Relaxed structures from a DFT study of cyclo[C(CH3)(SiI2)CHCHCHCH] adsorbed on Sc/Si-terminated ScSi(010) (axes c < a < b)

They can include metastable forms and reference structures, such as a clean host or a free molecule. Learned potentials proposed many of the starting structures, and made any amorphous part.

A slab (C6H7I2Sc32Si33), relaxed in rev-vdW-DF2 with the first 32 atoms held:
80
Lattice="10.8048 0 0 -0.896 10.7675 0 0 0 27.5" pbc="T T F"
Sc 0.619 0.673 6
Sc 6.022 0.673 6
Sc 3.096 3.365 6
Sc 8.499 3.365 6
Sc 0.171 6.057 6
Sc 5.574 6.057 6
Sc 2.648 8.749 6
Sc 8.051 8.749 6
Si 3.321 0.673 6.562
Si 8.723 0.673 6.562
Si 0.395 3.365 6.562
Si 5.798 3.365 6.562
Si 2.873 6.057 6.562
Si 8.275 6.057 6.562
Si -0.053 8.749 6.562
Si 5.35 8.749 6.562
Si 4.559 2.019 8.182
Si 9.961 2.019 8.182
Si 1.634 4.711 8.182
Si 7.036 4.711 8.182
Si 4.111 7.403 8.182
Si 9.514 7.403 8.182
Si 1.186 10.095 8.182
Si 6.588 10.095 8.182
Sc 1.858 2.019 8.744
Sc 7.26 2.019 8.744
Sc 4.335 4.711 8.744
Sc 9.738 4.711 8.744
Sc 1.41 7.403 8.744
Sc 6.812 7.403 8.744
Sc 3.887 10.095 8.744
Sc 9.289 10.095 8.744
Sc 4.556 2.016 10.932
Sc 9.959 2.012 10.937
Sc 7.036 4.709 10.938
Sc 9.517 7.401 10.943
Sc 1.185 10.097 10.935
Sc 6.602 10.098 10.929
Sc 1.635 4.722 10.957
Sc 4.101 7.39 10.954
Si 1.857 2.031 11.489
Si 7.262 2.016 11.492
Si 4.328 4.709 11.504
Si 9.74 4.712 11.509
Si 1.408 7.398 11.53
Si 6.812 7.407 11.483
Si 3.888 10.083 11.476
Si 9.291 10.089 11.503
Si 6.035 0.64 13.114
Si 8.509 3.348 13.14
Si 3.091 3.372 13.112
Si 5.589 6.052 13.067
Si 2.635 8.789 13.115
Si 0.626 0.68 13.169
Si 0.152 6.055 13.158
Si 8.041 8.74 13.158
Sc 3.338 0.699 13.59
Sc 8.723 0.665 13.587
Sc 5.807 3.324 13.634
Sc 0.409 3.368 13.592
Sc 5.324 8.722 13.613
Sc -0.06 8.757 13.593
Sc 8.239 6.039 13.688
Sc 2.911 6.098 13.956
H 4.65 5.255 15.135
H 5.857 7.911 15.712
H 4.499 9.173 15.747
C 3.839 7.131 16.026
C 4.079 5.655 16.075
C 2.709 5.075 16.2
C 2.452 7.354 16.202
C 4.877 8.204 16.155
H 2.512 4.009 16.291
C 1.78 6.115 16.322
H 1.989 8.337 16.286
I 5.403 2.505 16.462
H 0.707 5.994 16.462
I 7.761 5.782 16.618
H 5.126 8.437 17.207
Si 5.236 5.014 17.548

A slab (C6H7I2Sc32Si33), relaxed in rev-vdW-DF2 with the first 32 atoms held:
80
Lattice="10.8048 0 0 -0.896 10.7675 0 0 0 27.5" pbc="T T F"
Sc 0.619 0.673 6
Sc 6.022 0.673 6
Sc 3.096 3.365 6
Sc 8.499 3.365 6
Sc 0.171 6.057 6
Sc 5.574 6.057 6
Sc 2.648 8.749 6
Sc 8.051 8.749 6
Si 3.321 0.673 6.562
Si 8.723 0.673 6.562
Si 0.395 3.365 6.562
Si 5.798 3.365 6.562
Si 2.873 6.057 6.562
Si 8.275 6.057 6.562
Si -0.053 8.749 6.562
Si 5.35 8.749 6.562
Si 4.559 2.019 8.182
Si 9.961 2.019 8.182
Si 1.634 4.711 8.182
Si 7.036 4.711 8.182
Si 4.111 7.403 8.182
Si 9.514 7.403 8.182
Si 1.186 10.095 8.182
Si 6.588 10.095 8.182
Sc 1.858 2.019 8.744
Sc 7.26 2.019 8.744
Sc 4.335 4.711 8.744
Sc 9.738 4.711 8.744
Sc 1.41 7.403 8.744
Sc 6.812 7.403 8.744
Sc 3.887 10.095 8.744
Sc 9.289 10.095 8.744
Sc 4.578 2.069 10.926
Sc 4.106 7.397 10.931
Sc 9.472 7.394 10.936
Sc 1.172 10.102 10.915
Sc 9.983 2.002 10.95
Sc 1.641 4.696 10.962
Sc 7.021 4.723 10.96
Sc 6.612 10.094 10.954
Si 1.36 7.379 11.443
Si 3.907 10.137 11.447
Si 1.877 2.017 11.532
Si 7.279 2.022 11.493
Si 4.338 4.729 11.511
Si 9.733 4.697 11.485
Si 9.296 10.079 11.549
Si 6.78 7.406 11.551
Si 2.672 8.696 12.865
Si 6.012 0.723 13.076
Si 8.553 3.324 13.094
Si 3.141 3.385 13.118
Si 0.125 6.081 13.07
Si 5.439 6.121 13.145
Si 8.062 8.71 13.134
Si 0.626 0.682 13.18
Sc 3.336 0.565 13.659
Sc 0.447 3.427 13.687
Sc 5.88 3.43 13.748
Sc 8.194 5.988 13.726
Sc 0.06 8.765 13.722
Sc 8.682 0.615 13.762
Sc 5.26 8.842 13.867
Sc 2.552 6.022 14.403
Si 2.654 8.921 15.118
H 10.103 7.175 15.784
H 2.353 3.031 15.929
H -0.103 4.253 15.874
C 0.883 4.726 16.017
C 2.146 4.081 16.124
I 7.152 4.71 16.183
I 6.739 10.239 16.209
C 1.016 6.065 16.511
C 3.079 5.025 16.619
C -0.099 7.039 16.712
H 4.131 4.841 16.827
C 2.369 6.227 16.893
H 0.279 8.021 17.026
H 2.791 7.114 17.357
H 9.989 6.686 17.471

A slab (C6H7I2Sc32Si33), relaxed in rev-vdW-DF2 with the first 32 atoms held:
80
Lattice="10.8048 0 0 -0.896 10.7675 0 0 0 27.5" pbc="T T F"
Sc 0.619 0.673 6
Sc 6.022 0.673 6
Sc 3.096 3.365 6
Sc 8.499 3.365 6
Sc 0.171 6.057 6
Sc 5.574 6.057 6
Sc 2.648 8.749 6
Sc 8.051 8.749 6
Si 3.321 0.673 6.562
Si 8.723 0.673 6.562
Si 0.395 3.365 6.562
Si 5.798 3.365 6.562
Si 2.873 6.057 6.562
Si 8.275 6.057 6.562
Si -0.053 8.749 6.562
Si 5.35 8.749 6.562
Si 4.559 2.019 8.182
Si 9.961 2.019 8.182
Si 1.634 4.711 8.182
Si 7.036 4.711 8.182
Si 4.111 7.403 8.182
Si 9.514 7.403 8.182
Si 1.186 10.095 8.182
Si 6.588 10.095 8.182
Sc 1.858 2.019 8.744
Sc 7.26 2.019 8.744
Sc 4.335 4.711 8.744
Sc 9.738 4.711 8.744
Sc 1.41 7.403 8.744
Sc 6.812 7.403 8.744
Sc 3.887 10.095 8.744
Sc 9.289 10.095 8.744
Sc 4.559 2.018 10.942
Sc 9.958 2.022 10.941
Sc 1.614 4.724 10.926
Sc 4.113 7.402 10.932
Sc 9.515 7.407 10.943
Sc 1.203 10.1 10.936
Sc 6.609 10.09 10.934
Sc 7.018 4.7 10.95
Si 1.852 2.029 11.472
Si 7.264 2.016 11.502
Si 4.324 4.711 11.499
Si 9.717 4.714 11.512
Si 1.41 7.418 11.518
Si 6.817 7.394 11.509
Si 3.901 10.091 11.497
Si 9.31 10.097 11.507
Si 6.083 0.63 13.09
Si 0.682 0.667 13.075
Si 3.03 3.402 13.066
Si 8.441 3.382 13.13
Si 2.673 8.774 13.141
Si 5.561 6.025 13.172
Si 0.155 6.063 13.163
Si 8.068 8.76 13.163
Sc 2.855 6.066 13.592
Sc 8.261 6.061 13.611
Sc 5.372 8.727 13.582
Sc 8.8 0.71 13.674
Sc 0.355 3.342 13.661
Sc -0.024 8.781 13.69
Sc 3.426 0.812 13.822
Sc 5.649 3.235 13.75
C 4.582 2.174 15.615
H 5.714 2.1 15.671
C 3.787 0.997 16.049
H 4.305 0.021 16.09
I 10.143 2.135 16.204
H 4.314 4.348 16.261
C 4.001 3.302 16.371
I 0.227 9.056 16.588
C 2.985 1.379 17.282
C 3.065 2.884 17.256
Si 1.188 0.742 17.777
H 2.507 3.533 17.936
H 4.755 1.181 18.54
C 3.702 0.86 18.578
H 2.782 10.526 18.637
H 3.257 1.264 19.503

A slab (C6H7I2Sc32Si33), relaxed in rev-vdW-DF2 with the first 32 atoms held:
80
Lattice="10.8048 0 0 -0.896 10.7675 0 0 0 27.5" pbc="T T F"
Sc 0.619 0.673 6
Sc 6.022 0.673 6
Sc 3.096 3.365 6
Sc 8.499 3.365 6
Sc 0.171 6.057 6
Sc 5.574 6.057 6
Sc 2.648 8.749 6
Sc 8.051 8.749 6
Si 3.321 0.673 6.562
Si 8.723 0.673 6.562
Si 0.395 3.365 6.562
Si 5.798 3.365 6.562
Si 2.873 6.057 6.562
Si 8.275 6.057 6.562
Si -0.053 8.749 6.562
Si 5.35 8.749 6.562
Si 4.559 2.019 8.182
Si 9.961 2.019 8.182
Si 1.634 4.711 8.182
Si 7.036 4.711 8.182
Si 4.111 7.403 8.182
Si 9.514 7.403 8.182
Si 1.186 10.095 8.182
Si 6.588 10.095 8.182
Sc 1.858 2.019 8.744
Sc 7.26 2.019 8.744
Sc 4.335 4.711 8.744
Sc 9.738 4.711 8.744
Sc 1.41 7.403 8.744
Sc 6.812 7.403 8.744
Sc 3.887 10.095 8.744
Sc 9.289 10.095 8.744
Sc 4.566 2.009 10.924
Sc 9.964 2.028 10.941
Sc 1.636 4.708 10.944
Sc 7.037 4.712 10.942
Sc 9.509 7.404 10.933
Sc 1.191 10.092 10.94
Sc 6.586 10.098 10.931
Sc 4.107 7.395 10.95
Si 1.859 2.018 11.489
Si 7.271 2.025 11.498
Si 4.34 4.712 11.499
Si 9.735 4.71 11.496
Si 1.413 7.395 11.507
Si 6.806 7.401 11.514
Si 3.887 10.082 11.5
Si 9.286 10.105 11.499
Si 3.133 3.332 13.081
Si 0.131 6.064 13.081
Si 8.042 8.765 13.136
Si 0.624 0.699 13.151
Si 6.029 0.667 13.154
Si 8.519 3.371 13.157
Si 5.552 6.049 13.17
Si 2.664 8.739 13.167
Sc 3.325 0.667 13.583
Sc 8.726 0.683 13.589
Sc 5.808 3.352 13.587
Sc 5.352 8.747 13.595
Sc -0.041 8.751 13.609
Sc 0.455 3.418 13.698
Sc 2.799 6.005 13.715
Sc 8.274 6.072 13.682
Si 0.109 7.61 16.029
I 1.697 4.647 16.17
I 8.72 6.26 16.599
H 2.525 9.032 16.626
H 2.958 7.476 17.375
H 0.014 10.172 17.381
C 2.391 8.407 17.525
C 0.917 8.115 17.793
C -0.032 9.245 17.952
H 2.825 8.945 18.383
C 0.538 7.172 18.855
H 1.037 6.219 19.022
C 9.889 8.935 18.962
H 9.047 9.547 19.281
C -0.555 7.66 19.524
H 9.712 7.154 20.324

A slab (C6H7I2Sc32Si33), relaxed in rev-vdW-DF2 with the first 32 atoms held:
80
Lattice="10.8048 0 0 -0.896 10.7675 0 0 0 27.5" pbc="T T F"
Sc 0.619 0.673 6
Sc 6.022 0.673 6
Sc 3.096 3.365 6
Sc 8.499 3.365 6
Sc 0.171 6.057 6
Sc 5.574 6.057 6
Sc 2.648 8.749 6
Sc 8.051 8.749 6
Si 3.321 0.673 6.562
Si 8.723 0.673 6.562
Si 0.395 3.365 6.562
Si 5.798 3.365 6.562
Si 2.873 6.057 6.562
Si 8.275 6.057 6.562
Si -0.053 8.749 6.562
Si 5.35 8.749 6.562
Si 4.559 2.019 8.182
Si 9.961 2.019 8.182
Si 1.634 4.711 8.182
Si 7.036 4.711 8.182
Si 4.111 7.403 8.182
Si 9.514 7.403 8.182
Si 1.186 10.095 8.182
Si 6.588 10.095 8.182
Sc 1.858 2.019 8.744
Sc 7.26 2.019 8.744
Sc 4.335 4.711 8.744
Sc 9.738 4.711 8.744
Sc 1.41 7.403 8.744
Sc 6.812 7.403 8.744
Sc 3.887 10.095 8.744
Sc 9.289 10.095 8.744
Sc 4.559 2.015 10.936
Sc 9.959 2.019 10.945
Sc 1.641 4.708 10.93
Sc 7.041 4.712 10.938
Sc 4.108 7.4 10.94
Sc 9.513 7.406 10.943
Sc 1.182 10.092 10.945
Sc 6.584 10.103 10.935
Si 1.853 2.012 11.498
Si 7.262 2.018 11.508
Si 4.344 4.713 11.493
Si 9.738 4.709 11.492
Si 1.411 7.405 11.495
Si 6.809 7.407 11.494
Si 3.884 10.092 11.509
Si 9.283 10.101 11.499
Si 6.013 0.686 13.146
Si 8.499 3.381 13.149
Si 0.196 6.034 13.107
Si 5.588 6.055 13.145
Si 8.029 8.772 13.084
Si 0.613 0.659 13.158
Si 3.1 3.362 13.155
Si 2.635 8.746 13.163
Sc 3.313 0.671 13.587
Sc 0.403 3.363 13.577
Sc 5.798 3.375 13.574
Sc 2.882 6.053 13.583
Sc 8.302 6.096 13.644
Sc -0.09 8.71 13.641
Sc 5.36 8.753 13.644
Sc 8.7 0.656 13.693
H 8.512 2.013 15.59
H 10.386 0.067 15.904
I 9.542 7.331 16.219
C 8.597 1.273 16.403
C 9.55 0.296 16.571
I 5.474 8.736 16.568
C 7.777 1.337 17.592
H 6.926 2.002 17.73
C 8.485 10.447 17.9
Si 7.755 8.551 17.959
H -0.265 9.737 18.188
C 8.258 0.437 18.501
C 9.77 10.304 18.733
H 0.267 0.534 18.964
H 7.875 0.265 19.507
H 9.578 9.789 19.687
